Relaxed structures: C2/c Y2SiO5(10-1) on I41/a HfGeO4(112)

1 cell of Y2SiO5(10-1) on 2 of HfGeO4(112), with [010] along [1-10]; the film is strained by +2.2% and +0.1% in the plane and −0.5% along its normal. The learned potential PET-MAD placed the film on the substrate, for up to three pairs of terminations. DFT then relaxed up to 6 Å on each side of the interface, with the rest of the substrate held and the rest of the film rigid, and the same atoms of each slab alone.

The interface (28 Ge, 28 Hf, 192 O, 16 Si and 32 Y atoms), relaxed in r2SCAN+rVV10:
296
Lattice="0 6.8527 0 -12.4987 0 0 0 0 53.76" pbc="T T F"
O -9.803 5.784 6.954
O -3.554 5.784 6.954
O -7.786 3.279 7.223
O -1.537 3.279 7.223
O -10.025 1.771 7.396
O -3.775 1.771 7.396
O -7.306 0.227 7.578
O -1.057 0.227 7.578
Ge -8.225 1.759 7.945
Ge -1.976 1.759 7.945
O -12.071 4.764 7.934
O -5.821 4.764 7.934
Hf -8.231 5.142 7.999
Hf -1.982 5.142 7.999
Ge -11.123 3.243 8.145
Ge -4.874 3.243 8.145
Hf -11.173 6.735 8.065
Hf -4.924 6.735 8.065
O -11.966 1.866 8.806
O -5.716 1.866 8.806
O -9.751 3.931 8.97
O -3.502 3.931 8.97
O -9.465 6.616 9.225
O -3.216 6.616 9.225
O -8.097 2.028 9.742
O -1.848 2.028 9.742
O -7.803 4.81 10.102
O -1.553 4.81 10.102
O -11.992 6.568 10.088
O -5.743 6.568 10.088
O -11.633 3.599 10.72
O -5.384 3.599 10.72
Hf -6.316 1.688 10.881
Hf -0.067 1.688 10.881
Hf -9.381 3.423 10.943
Hf -3.132 3.423 10.943
Ge -6.282 5.102 10.928
Ge -0.033 5.102 10.928
Ge -9.402 0.02 10.954
Ge -3.153 0.02 10.954
O -10.336 1.508 11.125
O -4.087 1.508 11.125
O -7.842 0.341 11.715
O -1.592 0.341 11.715
O -9.928 5.347 11.675
O -3.679 5.347 11.675
O -7.615 3.101 12.049
O -1.366 3.101 12.049
O -12.41 5.466 12.659
O -6.161 5.466 12.659
O -12.191 1.386 12.994
O -5.941 1.386 12.994
O -10.096 3.226 13.039
O -3.847 3.226 13.039
O -9.738 0.2 13.586
O -3.488 0.2 13.586
Hf -7.514 0 13.786
Hf -1.265 0 13.786
Ge -10.639 1.713 13.786
Ge -4.39 1.713 13.786
Ge -7.514 3.426 13.786
Ge -1.265 3.426 13.786
Hf -10.639 5.139 13.786
Hf -4.39 5.139 13.786
O -8.416 4.939 13.986
O -2.166 4.939 13.986
O -8.057 1.913 14.533
O -1.808 1.913 14.533
O -12.212 3.753 14.578
O -5.963 3.753 14.578
O -11.993 6.526 14.913
O -5.743 6.526 14.913
O -10.531 2.04 15.525
O -4.282 2.04 15.525
O -10.312 4.813 15.86
O -4.063 4.813 15.86
O -8.218 6.652 15.905
O -1.968 6.652 15.905
O -7.859 3.627 16.452
O -1.61 3.627 16.452
Ge -11.885 0 16.652
Ge -5.636 0 16.652
Hf -8.76 1.713 16.652
Hf -2.511 1.713 16.652
Hf -11.885 3.426 16.652
Hf -5.636 3.426 16.652
Ge -8.76 5.139 16.652
Ge -2.511 5.139 16.652
O -6.537 1.513 16.852
O -0.288 1.513 16.852
O -10.334 0.327 17.444
O -4.084 0.327 17.444
O -12.428 5.34 17.398
O -6.178 5.34 17.398
O -10.114 3.099 17.779
O -3.865 3.099 17.779
O -8.653 5.466 18.39
O -2.404 5.466 18.39
O -8.433 1.386 18.725
O -2.184 1.386 18.725
O -6.339 3.226 18.77
O -0.09 3.226 18.77
O -12.23 0.2 19.317
O -5.981 0.2 19.317
Hf -10.007 0 19.517
Hf -3.757 0 19.517
Ge -6.882 1.713 19.517
Ge -0.632 1.713 19.517
Ge -10.007 3.426 19.517
Ge -3.757 3.426 19.517
Hf -6.882 5.139 19.517
Hf -0.632 5.139 19.517
O -10.908 4.939 19.717
O -4.658 4.939 19.717
O -10.549 1.913 20.264
O -4.3 1.913 20.264
O -8.455 3.753 20.309
O -2.206 3.753 20.309
O -8.235 6.526 20.644
O -1.986 6.526 20.644
O -0.513 2.035 21.258
O -6.772 2.052 21.251
O -6.57 4.815 21.579
O -0.306 4.787 21.575
O -10.702 6.639 21.644
O -4.466 6.66 21.608
O -10.33 3.624 22.201
O -4.076 3.634 22.171
Ge -5.004 5.131 22.306
Ge -8.131 0.026 22.381
Ge -1.857 0.006 22.374
Hf -11.234 1.704 22.411
Hf -4.998 1.727 22.376
Hf -8.123 3.417 22.416
Hf -1.846 3.407 22.398
Ge -11.262 5.12 22.357
O -9.036 1.527 22.559
O -2.77 1.5 22.584
O -0.317 0.332 23.161
O -6.602 0.385 23.187
O -2.362 5.349 23.169
O -8.665 5.384 23.176
O -6.346 3.13 23.521
O -0.104 3.086 23.569
O -4.909 5.496 24.007
O -11.262 5.356 24.085
O -4.64 1.461 24.436
O -10.91 1.308 24.476
O -2.481 3.227 24.501
O -8.727 3.204 24.607
O -2.15 0.219 25.094
O -8.48 0.356 25.24
Ge -3.078 1.751 25.241
Ge -6.112 3.566 25.237
Hf -9.319 5.16 25.235
Hf -3.228 5.164 25.16
Hf -12.461 6.849 25.245
Hf -6.251 0.158 25.269
Ge -12.394 3.477 25.302
Ge -9.533 1.865 25.49
O -7.044 5.065 25.483
O -10.753 3.557 25.933
O -4.519 3.739 25.916
O -0.9 4.866 25.888
O -0.458 1.971 26.108
O -4.446 6.542 26.13
O -6.684 2.196 26.215
O -10.794 6.228 26.179
O -2.768 1.874 27.044
O -9.491 1.741 27.33
O -8.785 5.1 27.389
O -6.545 0.041 27.506
O -0.3 0.102 27.527
Si -1.204 1.514 27.754
Y -4.188 0.404 28.069
O -3.42 5.137 28.113
Y -10.355 6.632 28.106
Si -7.481 5.737 28.172
Y -7.527 2.303 28.31
Y -1.355 5.045 28.525
O -0.543 2.798 28.584
O -6.657 4.496 28.801
O -2.065 0.666 29.039
O -8.275 6.755 29.214
O -5.441 2.12 29.324
O -11.637 5.106 29.54
Y -4.577 4.378 29.825
Y -11.1 2.883 29.899
O -10.91 0.676 30.166
O -4.607 6.7 30.284
O -8.979 2.707 30.399
O -2.477 4.779 30.624
Si -5.175 1.321 30.737
Si -11.426 6.111 30.827
Y -2.37 0.314 31.201
Y -8.647 0.428 31.275
O -3.907 2.086 31.409
O -6.492 1.216 31.635
O -10.159 5.588 31.671
O -0.255 6.375 31.651
O -11.333 3.086 32.132
O -5.075 4.487 32.18
O -1.343 2.121 32.368
O -7.615 5.483 32.385
Y -9.13 3.785 32.612
Y -2.877 3.841 32.61
O -8.788 1.453 33.118
O -2.537 6.171 33.116
Si -0.048 2.716 33.164
Si -6.297 4.914 33.166
Y -6.626 1.283 33.869
O -6.908 3.584 33.935
O -0.644 4.046 33.932
Y -0.371 6.344 33.864
O -12.081 1.623 34.277
O -5.827 6.013 34.276
O -4.488 1.617 34.567
O -10.731 6.005 34.569
O -9.67 3.58 34.914
O -3.407 4.044 34.913
Y -9.945 1.283 34.98
Y -3.69 6.347 34.975
O -7.779 1.452 35.727
Si -4.021 2.713 35.679
Si -10.27 4.91 35.682
O -1.529 6.178 35.726
Y -7.441 3.785 36.234
Y -1.19 3.846 36.233
O -2.72 2.148 36.478
O -8.97 5.497 36.469
O -5.256 3.095 36.652
O -11.5 4.509 36.657
O -10.192 1.106 37.233
O -3.95 6.544 37.227
O -0.229 2.052 37.41
O -6.479 5.553 37.421
Y -8.006 0.414 37.65
Y -1.761 0.358 37.653
Si -11.426 1.488 38.207
O -7.666 2.744 38.157
O -1.418 4.88 38.158
Si -5.177 6.143 38.204
Y -5.5 2.917 38.905
Y -11.755 4.709 38.91
O -12.037 0.157 38.976
O -5.774 0.62 38.973
O -10.956 2.587 39.316
O -4.712 5.049 39.318
O -3.361 2.578 39.61
O -9.617 5.043 39.608
O -2.301 0.153 39.955
O -8.536 0.618 39.954
Y -8.819 2.92 40.016
Y -2.575 4.71 40.021
Si -2.901 1.483 40.723
Si -9.15 6.139 40.72
O -6.658 2.752 40.767
O -0.409 4.878 40.768
Y -6.319 0.42 41.274
Y -0.071 0.358 41.275
O -1.6 2.07 41.51
O -7.85 5.575 41.518
O -4.121 1.117 41.727
O -10.373 6.512 41.719
O -9.045 3.057 42.236
O -2.795 4.577 42.24
O -11.591 2.116 42.414
O -5.342 5.514 42.413
Y -6.867 3.803 42.66
Y -0.616 3.833 42.662
O -6.573 1.369 43.24
Si -10.287 2.696 43.193
Si -4.038 4.939 43.196
O -0.328 6.265 43.241
O -4.661 3.576 43.892
O -10.911 4.061 43.884
Y -4.373 1.275 44.034
Y -10.621 6.362 44.029
O -9.858 1.642 44.364
O -3.61 5.995 44.366
O -7.472 3.629 44.81
O -1.219 4.005 44.815
Y -7.647 1.332 45.078
O -2.341 1.557 45.075
O -8.59 6.078 45.071
Y -1.397 6.302 45.081
O -5.622 1.698 45.827
O -11.868 5.938 45.823
Si -1.86 2.907 45.916
Si -8.11 4.728 45.911
Y -5.199 3.781 46.1
Y -11.449 3.852 46.094
O -3.104 3.667 46.607
O -9.356 3.971 46.603
O -0.553 2.565 46.803
O -6.803 5.067 46.8

The strained slab of C2/c Y2SiO5(10-1) alone (80 O, 16 Si and 32 Y atoms), relaxed in r2SCAN+rVV10:
128
Lattice="0 6.8527 0 -12.4987 0 0 0 0 33.6" pbc="T T F"
O -2.397 1.666 6.973
O -8.645 5.979 6.971
O -6.082 0.201 7.14
O -12.33 0.592 7.139
Y -3.995 0.343 7.627
Y -10.243 0.448 7.626
Si -1.087 1.309 7.852
O -9.822 2.529 7.928
O -3.575 5.115 7.929
Si -7.336 6.334 7.851
O -0.61 2.647 8.715
Y -7.803 2.897 8.666
Y -1.555 4.745 8.665
O -6.859 4.997 8.713
O -1.715 0.185 8.925
O -7.964 0.605 8.926
O -5.587 2.571 9.368
O -11.837 5.073 9.366
Y -11.062 2.945 9.715
Y -4.814 4.699 9.717
O -4.529 0.149 9.846
O -10.777 0.642 9.845
Si -5.155 1.515 10.537
O -8.866 2.838 10.507
O -2.617 4.805 10.506
Si -11.403 6.128 10.535
Y -8.573 0.417 11.079
Y -2.324 0.372 11.078
O -3.848 2.095 11.315
O -10.099 5.547 11.314
O -6.396 1.156 11.499
O -0.146 6.487 11.497
O -11.317 3.088 12.017
O -5.068 4.551 12.022
O -1.345 2.149 12.22
O -7.594 5.496 12.221
Y -9.126 3.792 12.467
Y -2.872 3.848 12.465
O -8.783 1.46 12.973
Si -0.043 2.724 13.019
Si -6.292 4.922 13.021
O -2.533 6.178 12.972
Y -6.621 1.29 13.724
Y -0.366 6.351 13.72
O -6.903 3.591 13.79
O -0.64 4.054 13.787
O -12.077 1.63 14.132
O -5.822 6.02 14.131
O -4.483 1.624 14.422
O -10.726 6.012 14.424
Y -9.94 1.29 14.835
O -9.666 3.587 14.769
O -3.403 4.052 14.769
Y -3.685 6.354 14.83
Si -4.016 2.72 15.535
Si -10.265 4.917 15.537
O -7.774 1.459 15.582
O -1.524 6.186 15.581
Y -7.436 3.792 16.089
Y -1.185 3.853 16.088
O -2.716 2.155 16.333
O -8.965 5.504 16.324
O -5.251 3.103 16.507
O -11.495 4.516 16.512
O -10.188 1.113 17.088
O -3.945 6.551 17.082
O -0.224 2.059 17.265
O -6.474 5.561 17.276
Y -8.002 0.422 17.505
Y -1.756 0.366 17.508
O -7.662 2.752 18.012
O -1.413 4.887 18.014
Si -11.422 1.495 18.062
Si -5.172 6.15 18.059
O -12.033 0.165 18.831
O -5.769 0.627 18.828
Y -5.496 2.924 18.76
Y -11.75 4.716 18.765
O -10.951 2.594 19.172
O -4.707 5.057 19.173
O -3.357 2.586 19.465
O -9.613 5.05 19.463
O -2.296 0.161 19.81
O -8.532 0.625 19.809
Y -8.815 2.927 19.871
Y -2.571 4.717 19.876
Si -2.896 1.491 20.578
O -6.653 2.759 20.622
O -0.404 4.886 20.623
Si -9.145 6.147 20.575
Y -6.314 0.427 21.129
Y -0.067 0.366 21.13
O -1.595 2.077 21.365
O -7.845 5.582 21.373
O -4.116 1.125 21.583
O -10.369 6.519 21.574
O -9.04 3.064 22.091
O -2.791 4.585 22.095
O -11.587 2.123 22.27
O -5.338 5.521 22.269
Y -6.862 3.81 22.515
Y -0.612 3.84 22.517
Si -10.282 2.703 23.048
O -6.569 1.376 23.096
Si -4.033 4.946 23.051
O -0.323 6.272 23.096
O -4.656 3.583 23.747
O -10.906 4.068 23.739
Y -4.368 1.282 23.889
Y -10.617 6.37 23.884
O -9.853 1.65 24.219
O -3.605 6.003 24.221
O -7.467 3.637 24.666
O -1.214 4.012 24.67
Y -7.642 1.339 24.933
O -2.337 1.564 24.93
O -8.585 6.085 24.926
Y -1.392 6.309 24.936
O -5.617 1.705 25.682
O -11.863 5.945 25.678
Si -1.855 2.914 25.771
Si -8.106 4.735 25.766
Y -11.444 3.859 25.949
Y -5.195 3.788 25.955
O -3.1 3.674 26.462
O -9.351 3.978 26.458
O -0.548 2.572 26.658
O -6.799 5.075 26.655

The interface (28 Ge, 28 Hf, 192 O, 16 Si and 32 Y atoms), relaxed in r2SCAN+rVV10:
296
Lattice="0 6.8527 0 -12.4987 0 0 0 0 53.76" pbc="T T F"
O -9.803 5.784 6.908
O -3.554 5.784 6.908
O -7.786 3.279 7.177
O -1.537 3.279 7.177
O -10.025 1.771 7.35
O -3.775 1.771 7.35
O -7.306 0.227 7.533
O -1.057 0.227 7.533
Ge -8.225 1.759 7.899
Ge -1.976 1.759 7.899
O -12.071 4.764 7.888
O -5.821 4.764 7.888
Hf -8.231 5.142 7.953
Hf -1.982 5.142 7.953
Hf -11.173 6.735 8.019
Hf -4.924 6.735 8.019
Ge -11.123 3.243 8.1
Ge -4.874 3.243 8.1
O -11.966 1.866 8.76
O -5.716 1.866 8.76
O -9.751 3.931 8.924
O -3.502 3.931 8.924
O -9.465 6.616 9.179
O -3.216 6.616 9.179
O -8.097 2.028 9.696
O -1.848 2.028 9.696
O -11.992 6.568 10.042
O -5.743 6.568 10.042
O -7.803 4.81 10.056
O -1.553 4.81 10.056
O -11.633 3.599 10.675
O -5.384 3.599 10.675
Hf -6.316 1.688 10.835
Hf -0.067 1.688 10.835
Ge -9.402 0.02 10.908
Ge -3.153 0.02 10.908
Hf -9.381 3.423 10.897
Hf -3.132 3.423 10.897
Ge -6.282 5.102 10.883
Ge -0.033 5.102 10.883
O -10.336 1.508 11.079
O -4.087 1.508 11.079
O -9.928 5.347 11.629
O -3.679 5.347 11.629
O -7.842 0.341 11.669
O -1.592 0.341 11.669
O -7.615 3.101 12.003
O -1.366 3.101 12.003
O -12.41 5.466 12.613
O -6.161 5.466 12.613
O -12.191 1.386 12.948
O -5.941 1.386 12.948
O -10.096 3.226 12.994
O -3.847 3.226 12.994
O -9.738 0.2 13.54
O -3.488 0.2 13.54
Hf -7.514 0 13.74
Hf -1.265 0 13.74
Ge -10.639 1.713 13.74
Ge -4.39 1.713 13.74
Ge -7.514 3.426 13.74
Ge -1.265 3.426 13.74
Hf -10.639 5.139 13.74
Hf -4.39 5.139 13.74
O -8.416 4.939 13.94
O -2.166 4.939 13.94
O -8.057 1.913 14.487
O -1.808 1.913 14.487
O -12.212 3.753 14.532
O -5.963 3.753 14.532
O -11.993 6.526 14.867
O -5.743 6.526 14.867
O -10.531 2.04 15.479
O -4.282 2.04 15.479
O -10.312 4.813 15.814
O -4.063 4.813 15.814
O -8.218 6.652 15.859
O -1.968 6.652 15.859
O -7.859 3.627 16.406
O -1.61 3.627 16.406
Ge -11.885 0 16.606
Ge -5.636 0 16.606
Hf -8.76 1.713 16.606
Hf -2.511 1.713 16.606
Hf -11.885 3.426 16.606
Hf -5.636 3.426 16.606
Ge -8.76 5.139 16.606
Ge -2.511 5.139 16.606
O -6.537 1.513 16.806
O -0.288 1.513 16.806
O -10.334 0.327 17.398
O -4.084 0.327 17.398
O -12.428 5.34 17.352
O -6.178 5.34 17.352
O -10.114 3.099 17.733
O -3.865 3.099 17.733
O -8.653 5.466 18.344
O -2.404 5.466 18.344
O -8.433 1.386 18.679
O -2.184 1.386 18.679
O -6.339 3.226 18.724
O -0.09 3.226 18.724
O -12.23 0.2 19.271
O -5.981 0.2 19.271
Hf -10.007 0 19.471
Hf -3.757 0 19.471
Ge -6.882 1.713 19.471
Ge -0.632 1.713 19.471
Ge -10.007 3.426 19.471
Ge -3.757 3.426 19.471
Hf -6.882 5.139 19.471
Hf -0.632 5.139 19.471
O -10.908 4.939 19.671
O -4.658 4.939 19.671
O -10.549 1.913 20.218
O -4.3 1.913 20.218
O -8.455 3.753 20.263
O -2.206 3.753 20.263
O -8.235 6.526 20.598
O -1.986 6.526 20.598
O -6.784 2.038 21.201
O -0.518 2.063 21.209
O -6.555 4.772 21.524
O -0.305 4.813 21.557
O -4.445 6.642 21.566
O -10.71 6.658 21.592
O -10.34 3.644 22.171
O -4.076 3.614 22.164
Ge -8.153 0.003 22.333
Hf -11.255 1.738 22.337
Hf -5.011 1.705 22.322
Ge -11.258 5.148 22.344
Ge -5.002 5.119 22.273
Ge -1.905 6.851 22.328
Hf -8.123 3.424 22.358
Hf -1.851 3.411 22.382
O -9.03 1.524 22.547
O -2.777 1.514 22.523
O -6.588 0.306 23.082
O -0.369 0.371 23.122
O -8.642 5.347 23.132
O -2.397 5.358 23.149
O -6.412 3.034 23.496
O -0.093 3.154 23.554
O -4.951 5.421 23.976
O -11.15 5.546 24.049
O -4.66 1.265 24.323
O -10.928 1.403 24.36
O -2.426 3.15 24.565
O -8.754 3.215 24.619
O -8.454 0.254 25.046
Hf -6.221 6.803 25.124
Hf -0.028 0.073 25.16
Ge -9.441 1.716 25.241
Ge -6.283 3.374 25.249
Hf -3.191 5.083 25.19
Hf -9.425 5.239 25.234
O -2.238 0.277 25.291
Ge -3.285 1.786 25.297
Ge -0.003 3.473 25.336
O -7.124 4.926 25.581
O -0.882 5.015 25.565
O -4.593 3.522 25.674
O -10.844 3.788 25.917
O -4.562 6.312 26.124
O -6.675 1.873 26.156
O -0.377 1.954 26.213
O -10.894 6.597 26.305
O -9.537 1.68 27.04
O -3.349 1.858 27.112
O -3.034 4.589 27.381
O -9.191 5.539 27.437
Si -10.039 0.137 27.851
Y -10.122 3.663 28.04
Y -3.787 6.613 28.038
Si -3.688 3.245 28.064
O -12.224 3.812 28.34
O -5.95 6.637 28.28
Y -6.924 1.673 28.548
Y -0.614 1.859 28.648
O -5.226 3.303 28.594
O -11.486 0.221 28.708
O -8.966 0.644 29.115
O -2.682 2.763 29.266
O -7.998 3.561 29.588
O -1.774 6.75 29.576
Y -12.457 5.115 30.029
Y -6.264 5.338 29.97
O -4.097 5.681 30.044
O -10.335 4.602 30.06
O -6.568 0.776 30.64
O -0.294 2.691 30.684
Si -8.993 4.101 30.787
Si -2.77 6.214 30.788
Y -8.692 0.801 31.358
Y -2.429 2.67 31.466
O -1.976 4.985 31.487
O -8.225 5.357 31.475
O -3.134 0.53 31.836
O -9.354 2.937 31.842
O -10.795 0.533 32.133
O -4.554 2.959 32.143
Y -5.387 0.838 32.511
Y -11.595 2.671 32.519
O -11.874 4.952 32.463
O -5.618 5.414 32.455
Si -5.016 4.084 33.23
Si -11.265 6.281 33.233
O -7.508 0.697 33.277
O -1.258 2.823 33.278
Y -7.847 5.217 33.784
Y -1.596 5.156 33.785
O -0.067 0.015 34.02
O -6.316 3.519 34.028
O -3.781 4.466 34.203
O -10.036 5.88 34.208
O -5.087 1.062 34.777
O -11.343 2.477 34.783
O -2.558 0.071 34.972
O -8.808 3.423 34.961
Y -7.276 1.729 35.203
Y -1.03 1.785 35.201
O -1.37 4.115 35.708
O -7.618 6.251 35.709
Si -3.86 0.661 35.755
Si -10.109 2.859 35.758
O -9.498 1.528 36.526
O -3.263 1.991 36.524
Y -3.536 4.288 36.456
Y -9.78 6.08 36.461
O -10.579 3.958 36.867
O -4.325 6.42 36.869
O -5.675 3.949 37.16
O -11.918 6.414 37.158
O -6.736 1.524 37.506
O -0.5 1.989 37.505
Y -0.217 4.291 37.566
Y -6.461 6.081 37.572
Si -12.385 0.658 38.271
Si -6.136 2.854 38.274
O -2.379 4.123 38.317
O -8.627 6.249 38.319
Y -8.965 1.73 38.826
Y -2.718 1.791 38.825
O -1.187 0.093 39.069
O -7.436 3.441 39.06
O -11.15 1.04 39.243
O -4.906 2.453 39.248
O -12.456 4.489 39.818
O -6.214 5.903 39.824
O -9.928 3.498 40.012
O -3.678 6.849 40.001
Y -8.4 5.212 40.242
Y -2.147 5.156 40.244
O -8.739 0.689 40.748
O -2.489 2.824 40.75
Si -11.229 4.088 40.796
Si -4.98 6.285 40.798
Y -10.906 0.862 41.496
Y -4.651 2.654 41.501
O -4.369 4.955 41.567
O -10.632 5.417 41.564
O -5.447 0.54 41.886
O -11.708 2.978 41.876
O -0.575 0.606 42.285
O -6.825 2.909 42.28
O -1.672 5.038 42.553
O -7.926 5.326 42.551
Y -7.558 0.782 42.656
Y -1.308 2.731 42.661
O -9.734 0.68 43.34
O -3.484 2.836 43.343
Si -7.255 4.05 43.349
Si -1.004 6.315 43.351
Y -10.05 5.134 43.916
Y -3.8 5.236 43.915
O -5.968 4.545 44.183
O -12.216 5.822 44.186
O -8.413 3.542 44.374
O -2.16 6.821 44.38
O -4.79 0.219 44.84
O -11.042 3.296 44.834
O -7.415 0.898 44.93
O -1.167 2.617 44.936
Y -9.618 1.55 45.259
Y -3.37 1.968 45.263
Si -6.07 0.571 45.824
Si -12.317 2.946 45.825
O -3.812 4.126 45.805
O -10.061 6.242 45.804
Y -5.822 4.188 46.322
Y -12.071 6.186 46.322
O -11.771 1.526 46.473
O -5.527 1.992 46.474
O -0.067 4.161 46.852
O -6.322 6.21 46.85

The strained slab of C2/c Y2SiO5(10-1) alone (80 O, 16 Si and 32 Y atoms), relaxed in r2SCAN+rVV10:
128
Lattice="0 6.8527 0 -12.4987 0 0 0 0 33.6" pbc="T T F"
O -3.655 4.177 6.969
O -9.91 6.201 6.968
O -4.437 1.542 7.332
O -10.691 1.983 7.332
Y -10.402 4.177 7.497
Y -4.149 6.2 7.498
Si -10.151 0.568 7.993
Si -3.899 2.958 7.993
O -12.411 4.123 8.02
O -6.159 6.255 8.018
Y -6.6 1.554 8.56
Y -0.352 1.97 8.563
O -8.804 0.895 8.882
O -2.555 2.631 8.887
O -11.43 0.221 8.98
O -5.181 3.306 8.975
O -7.814 3.542 9.442
O -1.565 6.834 9.44
O -10.263 4.54 9.634
O -4.014 5.841 9.636
Y -6.174 5.143 9.902
Y -12.424 5.235 9.904
O -6.483 0.68 10.476
O -0.234 2.844 10.48
Si -8.969 4.058 10.467
Si -2.719 6.321 10.469
Y -8.665 0.797 11.16
Y -2.417 2.733 11.165
O -2.048 5.039 11.256
O -8.296 5.34 11.255
O -3.141 0.604 11.548
O -9.394 2.924 11.545
O -10.767 0.549 11.941
O -4.529 2.974 11.934
O -11.846 4.963 12.243
O -5.589 5.417 12.24
Y -5.311 0.845 12.319
Y -11.561 2.678 12.324
Si -5.001 4.09 13.016
Si -11.25 6.286 13.018
O -7.493 0.702 13.062
O -1.243 2.828 13.063
Y -7.832 5.223 13.569
Y -1.581 5.161 13.57
O -0.052 0.02 13.805
O -6.301 3.525 13.814
O -3.766 4.472 13.988
O -10.021 5.885 13.993
O -5.072 1.068 14.563
O -11.328 2.482 14.569
O -8.793 3.428 14.746
O -2.543 0.077 14.757
Y -7.261 1.735 14.989
Y -1.016 1.791 14.986
Si -3.845 0.666 15.54
Si -10.094 2.864 15.543
O -1.355 4.121 15.493
O -7.604 6.256 15.495
Y -3.522 4.294 16.241
Y -9.765 6.085 16.246
O -9.483 1.534 16.312
O -3.248 1.996 16.309
O -10.565 3.963 16.652
O -4.31 6.426 16.654
O -5.661 3.955 16.946
O -11.903 6.419 16.944
O -6.721 1.53 17.291
O -0.485 1.995 17.29
Y -0.203 4.297 17.352
Y -6.446 6.086 17.357
Si -12.371 0.663 18.056
Si -6.121 2.86 18.059
O -2.364 4.128 18.103
O -8.613 6.255 18.104
Y -8.951 1.735 18.611
Y -2.703 1.796 18.61
O -7.422 3.446 18.846
O -1.172 0.098 18.854
O -11.136 1.045 19.029
O -4.892 2.459 19.034
O -12.441 4.494 19.603
O -6.199 5.908 19.609
O -3.664 0.002 19.787
O -9.913 3.503 19.798
Y -8.385 5.217 20.027
Y -2.132 5.161 20.029
O -8.725 0.694 20.534
O -2.474 2.83 20.535
Si -11.215 4.093 20.581
Si -4.965 6.291 20.584
Y -10.891 0.867 21.282
Y -4.636 2.659 21.286
O -10.618 5.423 21.349
O -4.354 4.96 21.352
O -5.432 0.545 21.671
O -11.693 2.984 21.661
O -0.56 0.611 22.07
O -6.81 2.914 22.065
O -1.657 5.043 22.338
O -7.911 5.332 22.336
Y -7.543 0.788 22.441
Y -1.294 2.737 22.446
O -9.719 0.685 23.125
O -3.469 2.841 23.129
Si -7.24 4.055 23.135
Si -0.989 6.32 23.136
Y -10.036 5.139 23.701
Y -3.785 5.241 23.7
O -5.953 4.551 23.968
O -12.201 5.828 23.972
O -8.398 3.548 24.16
O -2.145 6.827 24.165
O -4.775 0.224 24.625
O -11.027 3.301 24.619
O -7.4 0.904 24.716
O -1.152 2.623 24.721
Y -9.604 1.555 25.044
Y -3.355 1.973 25.049
Si -6.055 0.576 25.61
Si -12.303 2.952 25.61
O -3.797 4.132 25.59
O -10.046 6.247 25.59
Y -5.807 4.193 26.107
Y -12.056 6.191 26.108
O -11.756 1.532 26.258
O -5.512 1.998 26.259
O -0.052 4.167 26.637
O -6.308 6.215 26.636
